Relaxed crystal structures

ScRh2Al (P4/mmm), relaxed in r2SCAN:
{"group": "P4/mmm", "cell": {"a": 3.101, "c": 6.171}, "sites": [["Al", "1a", 0, 0, 0], ["Sc", "1b", 0, 0, 0.5], ["Rh", "2h", 0.5, 0.5, 0.2332]]}

ScRh2Al (P63/mmc), relaxed in r2SCAN:
{"group": "P6_3/mmc", "cell": {"a": 4.157, "c": 8.664}, "sites": [["Al", "2a", 0, 0, 0], ["Sc", "2c", "1/3", "2/3", 0.25], ["Rh", "4f", "1/3", "2/3", 0.5891]]}

ScRh2Al (R-3m), relaxed in r2SCAN:
{"group": "R-3m", "cell": {"a": 4.381, "c": 21.416}, "sites": [["Sc", "6c", 0, 0, 0.1217], ["Al", "6c", 0, 0, 0.3745], ["Rh", "3a", 0, 0, 0], ["Rh", "3b", 0, 0, 0.5], ["Rh", "6c", 0, 0, 0.2556]]}
